Relaxed surfaces of CoRe3B3 (Cmcm)

Miller indices refer to the conventional cell with roughly a = 3.0 Å, b = 8.4 Å, c = 10.7 Å. A slab's termination, or an adsorbate's site, needn't be the most stable one. Unless it was free, the lattice is the bulk crystal's, which may come from another functional.

A (130) slab (30 B, 10 Co and 30 Re atoms), relaxed in r2SCAN:
70
Lattice="6.2925 0 0 0 10.5311 0 0 0 23.8319" pbc="T T F"
B 3.699 2.633 7.164
B 3.197 0.98 7.299
B 3.197 4.286 7.299
B 5.472 7.898 7.523
Re 5.38 1.258 7.637
Re 5.38 4.007 7.637
B 6.05 6.267 7.621
B 6.05 9.53 7.621
Co 1.504 -0.001 7.818
Co 1.504 5.266 7.818
Re 1.499 2.633 7.869
Re 1.359 7.898 7.961
Re 3.867 6.441 8.113
Re 3.867 9.355 8.113
B 0.969 1.046 9.375
B 0.969 4.22 9.375
Re 3.258 1.166 9.546
Re 3.258 4.099 9.546
B 3.209 7.898 9.624
Co 5.605 0.005 9.784
Re 5.537 2.633 9.833
Co 5.605 5.26 9.784
Re 5.574 7.898 9.859
B 1.633 2.633 10.094
Re 1.587 6.449 10.164
Re 1.587 9.348 10.164
B 3.91 6.311 10.286
B 3.91 9.486 10.286
B 4.878 1.017 11.371
B 4.878 4.248 11.371
Re 0.842 1.182 11.664
Re 0.842 4.084 11.664
B 0.942 7.898 11.702
Co 3.229 0 11.916
Re 3.23 2.633 11.901
Co 3.229 5.266 11.916
Re 3.228 7.898 11.931
B 5.516 2.633 12.13
Re 5.616 6.447 12.168
Re 5.616 9.349 12.168
B 1.581 6.283 12.461
B 1.581 9.514 12.461
B 2.549 1.045 13.546
B 2.549 4.22 13.546
Re 4.872 1.183 13.668
Re 4.872 4.082 13.668
B 4.826 7.898 13.738
Re 0.885 2.633 13.973
Co 0.854 5.271 14.048
Re 0.921 7.898 13.999
Co 0.854 10.526 14.048
B 3.25 2.633 14.208
Re 3.2 6.432 14.286
Re 3.2 9.365 14.286
B 5.489 6.311 14.457
B 5.489 9.485 14.457
Re 2.591 1.176 15.719
Re 2.591 4.09 15.719
Re 5.1 2.633 15.871
Co 4.955 0.001 16.014
Co 4.955 5.265 16.014
Re 4.959 7.898 15.963
B 0.409 1.001 16.211
B 0.409 4.264 16.211
Re 1.079 6.524 16.195
Re 1.079 9.273 16.195
B 0.987 2.633 16.309
B 3.262 6.245 16.533
B 3.262 9.551 16.533
B 2.759 7.898 16.668

A (113) slab (30 B, 10 Co and 30 Re atoms), relaxed in r2SCAN with the first 24 atoms held:
70
Lattice="4.469 0 0 -1.1757 13.7245 0 0 0 25.5216" pbc="T T F"
Re 2.219 5.48 10.743
B 3.39 7.392 10.732
Re -0.024 12.204 10.909
Re 3.392 0.134 11.205
B 0.145 2.128 11.289
B 2.34 11.541 11.508
Co 1.098 9.962 11.762
B -0.145 8.383 12.016
B 3.227 4.071 12.236
Re -0.021 6.066 12.319
Re 2.219 7.72 12.615
Re 1.152 0.719 12.781
B 3.275 12.532 12.792
Co 3.371 2.159 12.888
Re 1.122 3.599 12.994
B 2.292 5.511 12.983
Re 3.347 10.322 13.16
B 3.516 0.247 13.54
Re 1.119 11.977 13.456
B 1.242 9.66 13.759
Co 0 8.081 14.013
B 3.227 6.502 14.267
B 2.129 2.19 14.487
Re 3.35 4.184 14.57
B 1.887 12.01 7.527
Co 3.185 13.458 7.482
B 0.973 7.798 7.837
B -0.148 9.15 7.801
Re 2.057 9.728 8.034
B 2.21 2.493 8.244
Re -0.112 11.363 8.24
B 1.034 3.827 8.32
Co 1.015 5.85 8.412
Re 3.201 4.457 8.52
Re 3.275 7.314 8.565
Re 2.279 0.33 8.715
Re -0.03 2 8.979
B -0.994 13.445 9.318
Co 2.2 11.85 9.568
B 0.934 10.244 9.799
B -0.094 5.961 10.013
Re 1.08 7.975 10.105
Re 3.323 9.621 10.342
B 1.104 0.724 10.549
Re 2.252 2.658 10.53
Co 0 4.061 10.633
Re 1.106 5.815 14.897
B 2.167 10.627 15.079
Re 3.305 12.602 15.058
Co 2.249 0.285 15.171
Re 0.013 1.69 15.218
B 1.202 3.63 15.21
Re 2.221 8.392 15.45
Re 0.002 10.066 15.671
B 1.169 12.085 15.765
B 0.137 7.793 15.987
Co 3.344 6.18 16.168
Re 2.317 2.456 16.777
Re 0.113 4.114 17.041
Re 2.269 10.739 17.222
Re 2.371 13.645 17.251
B 1.269 0.55 17.375
Co 0.076 12.221 17.369
B 0.092 1.879 17.477
Re 1.214 6.599 17.519
B 2.411 4.662 17.552
Re 3.48 8.28 17.746
B 1.222 8.888 17.944
B 0.092 10.237 17.93
B 3.482 5.98 18.128

A (131) slab (30 B, 10 Co and 30 Re atoms), relaxed in r2SCAN with the first 27 atoms held:
70
Lattice="6.2925 0 0 2.3389 10.7352 0 0 0 24.4802" pbc="T T F"
Co 3.954 9.926 10.326
Re 6.309 8.719 10.383
B 2.292 8.803 10.602
B 3.277 3.423 10.665
Re 5.551 3.262 10.836
Re 1.63 1.771 10.853
B 3.941 1.724 11.088
Co 1.615 4.357 11.348
B 5.581 6.989 11.607
Re 1.6 6.943 11.842
Re 3.971 5.451 11.86
B 6.245 5.291 12.031
B 3.277 10.646 12.094
Re 5.551 10.729 12.313
Re 3.971 8.315 12.427
Co 7.907 9.522 12.37
B 6.245 8.398 12.646
B 0.938 3.018 12.709
Re 5.583 1.366 12.897
Re 3.212 2.858 12.88
B 1.602 1.32 13.132
Co 5.568 3.952 13.392
B 3.242 6.585 13.651
Re 1.632 5.047 13.904
Re 5.553 6.538 13.886
B 3.906 4.886 14.075
B 7.23 10.241 14.138
Co 6.165 5.252 7.525
B 3.799 7.825 7.552
B 4.403 6.247 7.707
Re 2.144 6.314 7.948
B 4.421 9.397 7.917
B 5.565 0.563 8.017
Re 6.003 7.77 8.006
B 6.102 2.159 8.261
Co 6.175 10.325 8.311
Re 1.48 0.814 8.44
Re 2.261 9.149 8.432
B 5.574 3.716 8.576
Re 3.858 2.134 8.891
Re 1.482 3.557 8.879
Co 4 4.749 9.111
B 1.621 7.389 9.631
Re 6.263 5.835 9.86
Re 3.95 7.324 9.86
B 2.336 5.634 9.969
B 3.299 0.281 10.063
Re 5.6 0.417 10.287
Re 3.249 10.308 14.334
Co 5.55 9.1 14.4
Re 7.878 7.896 14.457
B 3.886 8.008 14.675
Re 3.249 0.972 14.843
B 4.916 2.662 14.781
Re 0.943 2.519 14.978
B 5.598 0.917 15.113
Co 3.225 3.586 15.577
Re 5.699 4.76 15.819
Re 3.292 6.168 15.85
B 1.559 4.489 16.099
Re 5.708 7.454 16.305
Re 7.223 9.871 16.308
Co 3.33 8.707 16.416
B 7.371 6.055 16.537
Re 1.11 0.497 16.702
B 7.9 7.681 16.702
Re 4.909 1.93 16.757
B 2.632 2.055 16.772
B 5.072 9.628 16.851
B 3.289 0.501 17.16
